Relaxed structures: Pm-3m ZrIr3(100) on P-6m2 TaN(10-10)

5 cells of ZrIr3(100) on 9 of TaN(10-10), with [02-1] along [0001]; the film is strained by −0.3% and −2.0% in the plane and +1.0% along its normal. The learned potential PET-MAD placed the film on the substrate, for up to three pairs of terminations. DFT then relaxed up to 6 Å on each side of the interface, with the rest of the substrate held and the rest of the film rigid, and the same atoms of each slab alone.

The interface (45 Ir, 45 N, 45 Ta and 15 Zr atoms), relaxed in r2SCAN+rVV10:
150
Lattice="8.6423 0 0 0 8.7915 0 0 0 35.84" pbc="T T F"
Ta 0.001 0.002 6.558
Ta 2.881 0.002 6.558
Ta 5.762 0.002 6.558
Ta 0.001 2.932 6.558
Ta 2.881 2.932 6.558
Ta 5.762 2.932 6.558
Ta 0.001 5.863 6.558
Ta 2.881 5.863 6.558
Ta 5.762 5.863 6.558
N 1.439 1.467 7.393
N 4.32 1.467 7.393
N 7.2 1.467 7.393
N 1.439 4.397 7.393
N 4.32 4.397 7.393
N 7.2 4.397 7.393
N 1.439 7.328 7.393
N 4.32 7.328 7.393
N 7.2 7.328 7.393
Ta 0.002 1.466 9.076
Ta 2.883 1.466 9.076
Ta 5.763 1.466 9.076
Ta 0.002 4.396 9.076
Ta 2.883 4.396 9.076
Ta 5.763 4.396 9.076
Ta 0.002 7.326 9.076
Ta 2.883 7.326 9.076
Ta 5.763 7.326 9.076
N 1.438 2.929 9.927
N 4.319 2.929 9.927
N 7.199 2.929 9.927
N 1.438 5.86 9.927
N 4.319 5.86 9.927
N 7.199 5.86 9.927
N 1.438 8.79 9.927
N 4.319 8.79 9.927
N 7.199 8.79 9.927
Ta 0 0 11.61
Ta 2.881 0 11.61
Ta 5.761 0 11.61
Ta 0 2.93 11.61
Ta 2.881 2.93 11.61
Ta 5.761 2.93 11.61
Ta 0 5.861 11.61
Ta 2.881 5.861 11.61
Ta 5.761 5.861 11.61
N 1.44 1.465 12.456
N 4.321 1.465 12.456
N 7.202 1.465 12.456
N 1.44 4.396 12.456
N 4.321 4.396 12.456
N 7.202 4.396 12.456
N 1.44 7.326 12.456
N 4.321 7.326 12.456
N 7.202 7.326 12.456
Ta 5.766 1.466 14.143
Ta 5.764 4.403 14.146
Ta 5.761 7.333 14.146
Ta 0.006 1.46 14.152
Ta 2.885 1.466 14.154
Ta 0.002 4.393 14.164
Ta 2.883 4.393 14.162
Ta 2.878 7.325 14.155
Ta 8.639 7.318 14.156
N 4.33 0.003 14.986
N 7.199 0.003 14.982
N 1.451 2.925 15.005
N 4.34 2.948 14.995
N 7.213 2.933 15
N 1.426 5.847 15.012
N 4.316 5.87 15.002
N 7.197 5.858 14.999
N 1.437 8.779 14.993
Ta 5.755 0.022 16.697
Ta 0.028 2.861 16.709
Ta 2.906 2.913 16.747
Ta 5.787 2.976 16.672
Ta 2.848 5.874 16.684
Ta 5.753 5.885 16.697
Ta 8.635 5.865 16.748
Ta 2.91 8.79 16.694
Ta 8.625 8.773 16.702
N 4.388 1.522 17.333
N 7.153 7.333 17.33
N 1.493 1.396 17.374
N 7.211 1.466 17.354
N 4.28 7.34 17.449
N 1.463 4.274 17.544
N 7.195 4.408 17.478
N 4.356 4.477 17.477
N 1.398 7.314 17.461
Ir 5.868 4.594 19.269
Zr 1.542 0.481 19.45
Ir 7.593 1.316 19.36
Zr 4.895 1.975 19.449
Zr 8.498 4.059 19.433
Ir 0.845 6.62 19.395
Zr 6.858 7.398 19.448
Ir 4.157 8.192 19.386
Ir 2.377 3.073 19.503
Zr 3.405 5.59 19.562
Ir 5.896 0.365 21.392
Ir 3.276 1.256 21.391
Ir 0.672 2.169 21.404
Ir 6.751 3.013 21.376
Ir 4.18 3.872 21.383
Ir 1.565 4.811 21.431
Ir 7.626 5.657 21.37
Ir 5.075 6.525 21.406
Ir 2.462 7.443 21.43
Ir 8.504 8.307 21.402
Zr 1.578 0.395 23.422
Ir 7.625 1.262 23.404
Zr 5.036 2.137 23.407
Ir 2.436 3.033 23.418
Zr 8.477 3.906 23.416
Ir 5.896 4.775 23.399
Zr 3.316 5.662 23.404
Ir 0.723 6.549 23.411
Zr 6.774 7.42 23.418
Ir 4.181 8.294 23.417
Ir 5.9 0.387 25.39
Ir 3.306 1.265 25.387
Ir 0.715 2.145 25.39
Ir 6.763 3.023 25.387
Ir 4.172 3.903 25.39
Ir 1.578 4.781 25.387
Ir 7.629 5.661 25.39
Ir 5.035 6.54 25.387
Ir 2.443 7.42 25.39
Ir 8.492 8.298 25.387
Zr 1.578 0.388 27.361
Ir 7.628 1.265 27.399
Zr 5.035 2.146 27.361
Ir 2.442 3.024 27.399
Zr 8.492 3.905 27.361
Ir 5.899 4.782 27.399
Zr 3.307 5.663 27.361
Ir 0.714 6.54 27.399
Zr 6.764 7.421 27.361
Ir 4.171 8.299 27.399
Ir 5.903 0.385 29.273
Ir 3.309 1.261 29.272
Ir 0.717 2.143 29.273
Ir 6.766 3.02 29.272
Ir 4.174 3.902 29.273
Ir 1.581 4.778 29.272
Ir 7.631 5.66 29.273
Ir 5.038 6.536 29.272
Ir 2.446 7.418 29.273
Ir 8.495 8.294 29.272

The strained slab of Pm-3m ZrIr3(100) alone (45 Ir and 15 Zr atoms), relaxed in r2SCAN+rVV10:
60
Lattice="8.6423 0 0 0 8.7915 0 0 0 23.04" pbc="T T F"
Zr 1.936 0.32 6.612
Zr 5.392 2.078 6.612
Zr 0.207 3.837 6.612
Zr 3.664 5.594 6.612
Zr 7.121 7.353 6.612
Ir 7.985 1.198 6.675
Ir 2.8 2.956 6.675
Ir 6.257 4.715 6.675
Ir 1.071 6.473 6.675
Ir 4.528 8.231 6.675
Ir 6.256 0.319 8.577
Ir 3.664 1.198 8.575
Ir 1.071 2.077 8.577
Ir 7.121 2.957 8.575
Ir 4.528 3.836 8.577
Ir 1.936 4.715 8.575
Ir 7.985 5.594 8.577
Ir 5.393 6.473 8.575
Ir 2.799 7.352 8.576
Ir 0.207 8.232 8.575
Zr 1.935 0.32 10.584
Ir 7.985 1.198 10.576
Zr 5.392 2.078 10.584
Ir 2.8 2.957 10.576
Zr 0.207 3.836 10.584
Ir 6.257 4.715 10.576
Zr 3.664 5.595 10.584
Ir 1.071 6.473 10.576
Zr 7.121 7.353 10.584
Ir 4.528 8.232 10.576
Ir 6.257 0.32 12.558
Ir 3.663 1.198 12.555
Ir 1.071 2.078 12.558
Ir 7.12 2.956 12.555
Ir 4.528 3.837 12.558
Ir 1.935 4.715 12.555
Ir 7.985 5.595 12.558
Ir 5.391 6.473 12.555
Ir 2.8 7.353 12.558
Ir 0.206 8.231 12.555
Zr 1.935 0.321 14.529
Zr 5.392 2.08 14.529
Zr 0.206 3.838 14.529
Zr 3.663 5.596 14.529
Zr 7.12 7.354 14.529
Ir 7.984 1.199 14.568
Ir 2.799 2.957 14.568
Ir 6.255 4.715 14.568
Ir 1.07 6.474 14.568
Ir 4.527 8.232 14.568
Ir 6.259 0.319 16.442
Ir 3.666 1.195 16.44
Ir 1.074 2.077 16.442
Ir 7.123 2.953 16.44
Ir 4.531 3.835 16.442
Ir 1.937 4.711 16.44
Ir 7.988 5.593 16.442
Ir 5.394 6.47 16.44
Ir 2.802 7.352 16.442
Ir 0.209 8.228 16.44

The interface (45 Ir, 45 N, 45 Ta and 15 Zr atoms), relaxed in r2SCAN+rVV10:
150
Lattice="8.6423 0 0 0 8.7915 0 0 0 35.84" pbc="T T F"
Ta 0.001 0.002 6.591
Ta 2.881 0.002 6.591
Ta 5.762 0.002 6.591
Ta 0.001 2.932 6.591
Ta 2.881 2.932 6.591
Ta 5.762 2.932 6.591
Ta 0.001 5.863 6.591
Ta 2.881 5.863 6.591
Ta 5.762 5.863 6.591
N 1.439 1.467 7.425
N 4.32 1.467 7.425
N 7.2 1.467 7.425
N 1.439 4.397 7.425
N 4.32 4.397 7.425
N 7.2 4.397 7.425
N 1.439 7.328 7.425
N 4.32 7.328 7.425
N 7.2 7.328 7.425
Ta 0.002 1.466 9.109
Ta 2.883 1.466 9.109
Ta 5.763 1.466 9.109
Ta 0.002 4.396 9.109
Ta 2.883 4.396 9.109
Ta 5.763 4.396 9.109
Ta 0.002 7.326 9.109
Ta 2.883 7.326 9.109
Ta 5.763 7.326 9.109
N 1.438 2.929 9.96
N 4.319 2.929 9.96
N 7.199 2.929 9.96
N 1.438 5.86 9.96
N 4.319 5.86 9.96
N 7.199 5.86 9.96
N 1.438 8.79 9.96
N 4.319 8.79 9.96
N 7.199 8.79 9.96
Ta 0 0 11.643
Ta 2.881 0 11.643
Ta 5.761 0 11.643
Ta 0 2.93 11.643
Ta 2.881 2.93 11.643
Ta 5.761 2.93 11.643
Ta 0 5.861 11.643
Ta 2.881 5.861 11.643
Ta 5.761 5.861 11.643
N 1.44 1.465 12.489
N 4.321 1.465 12.489
N 7.202 1.465 12.489
N 1.44 4.396 12.489
N 4.321 4.396 12.489
N 7.202 4.396 12.489
N 1.44 7.326 12.489
N 4.321 7.326 12.489
N 7.202 7.326 12.489
Ta 0.004 1.472 14.184
Ta 2.885 1.459 14.184
Ta 5.766 1.468 14.195
Ta 2.877 4.389 14.184
Ta 5.758 4.394 14.195
Ta 8.638 4.403 14.184
Ta 0.002 7.331 14.182
Ta 2.879 7.322 14.182
Ta 5.761 7.326 14.186
N 1.448 0.002 15.025
N 7.221 0.01 15.024
N 1.44 2.931 15.036
N 4.316 2.917 15.036
N 7.207 2.944 15.036
N 1.433 5.859 15.026
N 4.302 5.851 15.024
N 7.196 5.87 15.024
N 4.327 8.783 15.024
Ta 0.017 0.018 16.737
Ta 2.881 2.898 16.749
Ta 0 2.964 16.75
Ta 2.863 5.844 16.736
Ta 5.736 5.864 16.744
Ta 8.627 5.884 16.749
Ta 2.896 8.77 16.749
Ta 5.787 8.79 16.744
Ta 5.761 2.931 16.792
N 4.38 1.392 17.407
N 1.476 1.452 17.405
N 7.275 1.515 17.414
N 4.248 4.347 17.414
N 1.405 4.41 17.406
N 7.142 4.471 17.407
N 1.44 7.327 17.357
N 4.303 7.277 17.397
N 7.219 7.376 17.398
Ir 4.727 0.512 19.321
Ir 2.191 1.201 19.346
Ir 8.233 1.966 19.312
Ir 3.284 3.902 19.31
Ir 0.684 4.667 19.346
Ir 6.79 5.356 19.32
Ir 4.159 6.557 19.359
Ir 1.438 7.33 19.381
Ir 7.359 8.104 19.359
Ir 5.759 2.934 19.548
Zr 0.54 0.288 21.31
Ir 6.585 1.12 21.33
Ir 1.437 2.933 21.308
Ir 4.931 4.749 21.329
Zr 2.334 5.58 21.309
Ir 8.364 6.424 21.291
Ir 3.153 8.235 21.291
Zr 3.988 2.105 21.389
Zr 7.529 3.764 21.389
Zr 5.759 7.33 21.385
Ir 4.886 0.298 23.343
Ir 2.291 1.175 23.327
Ir 8.348 2.041 23.344
Ir 3.168 3.828 23.343
Ir 0.583 4.693 23.327
Ir 6.63 5.57 23.342
Ir 4.024 6.463 23.347
Ir 1.437 7.33 23.329
Ir 7.492 8.197 23.347
Ir 5.758 2.934 23.35
Zr 0.572 0.298 25.297
Ir 6.623 1.175 25.337
Zr 4.029 2.056 25.297
Ir 1.437 2.933 25.337
Zr 7.486 3.815 25.297
Ir 4.894 4.692 25.337
Zr 2.301 5.573 25.297
Ir 8.351 6.45 25.337
Zr 5.758 7.331 25.297
Ir 3.166 8.208 25.337
Ir 4.898 0.295 27.325
Ir 2.304 1.175 27.32
Ir 8.355 2.054 27.325
Ir 5.76 2.933 27.32
Ir 3.169 3.812 27.325
Ir 0.575 4.691 27.32
Ir 6.626 5.57 27.325
Ir 4.032 6.449 27.32
Ir 1.441 7.329 27.325
Ir 7.489 8.208 27.32
Ir 6.625 1.174 29.238
Ir 1.44 2.932 29.238
Ir 4.897 4.691 29.238
Ir 8.354 6.449 29.238
Ir 3.169 8.207 29.238
Zr 0.576 0.297 29.297
Zr 4.033 2.055 29.297
Zr 7.49 3.814 29.297
Zr 2.305 5.572 29.297
Zr 5.761 7.33 29.297

The strained slab of Pm-3m ZrIr3(100) alone (45 Ir and 15 Zr atoms), relaxed in r2SCAN+rVV10:
60
Lattice="8.6423 0 0 0 8.7915 0 0 0 23.04" pbc="T T F"
Ir 4.888 0.3 6.572
Ir 2.299 1.181 6.574
Ir 8.344 2.057 6.572
Ir 5.755 2.94 6.574
Ir 3.159 3.817 6.572
Ir 0.571 4.698 6.574
Ir 6.616 5.574 6.572
Ir 4.027 6.456 6.574
Ir 1.43 7.332 6.572
Ir 7.485 8.215 6.574
Zr 0.57 0.301 8.48
Ir 6.619 1.18 8.484
Zr 4.026 2.059 8.48
Ir 1.433 2.938 8.484
Zr 7.483 3.817 8.48
Ir 4.891 4.697 8.484
Zr 2.298 5.576 8.481
Ir 8.347 6.455 8.484
Zr 5.755 7.334 8.48
Ir 3.162 8.213 8.484
Ir 4.889 0.301 10.486
Ir 2.297 1.18 10.487
Ir 8.347 2.059 10.486
Ir 5.754 2.939 10.487
Ir 3.161 3.818 10.486
Ir 0.569 4.697 10.487
Ir 6.618 5.576 10.486
Ir 4.026 6.455 10.487
Ir 1.433 7.334 10.486
Ir 7.482 8.214 10.487
Zr 0.568 0.303 12.442
Zr 4.024 2.061 12.442
Zr 7.481 3.819 12.442
Zr 2.296 5.577 12.442
Zr 5.753 7.336 12.442
Ir 6.618 1.18 12.482
Ir 1.433 2.938 12.482
Ir 4.889 4.696 12.482
Ir 8.347 6.455 12.482
Ir 3.161 8.213 12.482
Ir 4.893 0.3 14.47
Ir 2.299 1.179 14.465
Ir 8.35 2.058 14.47
Ir 5.756 2.938 14.465
Ir 3.165 3.817 14.47
Ir 0.57 4.696 14.465
Ir 6.622 5.575 14.47
Ir 4.027 6.454 14.465
Ir 1.436 7.333 14.47
Ir 7.484 8.212 14.465
Zr 0.572 0.302 16.442
Ir 6.621 1.179 16.383
Zr 4.028 2.06 16.442
Ir 1.435 2.937 16.383
Zr 7.485 3.818 16.442
Ir 4.893 4.695 16.383
Zr 2.3 5.577 16.442
Ir 8.349 6.454 16.383
Zr 5.757 7.335 16.442
Ir 3.164 8.212 16.383
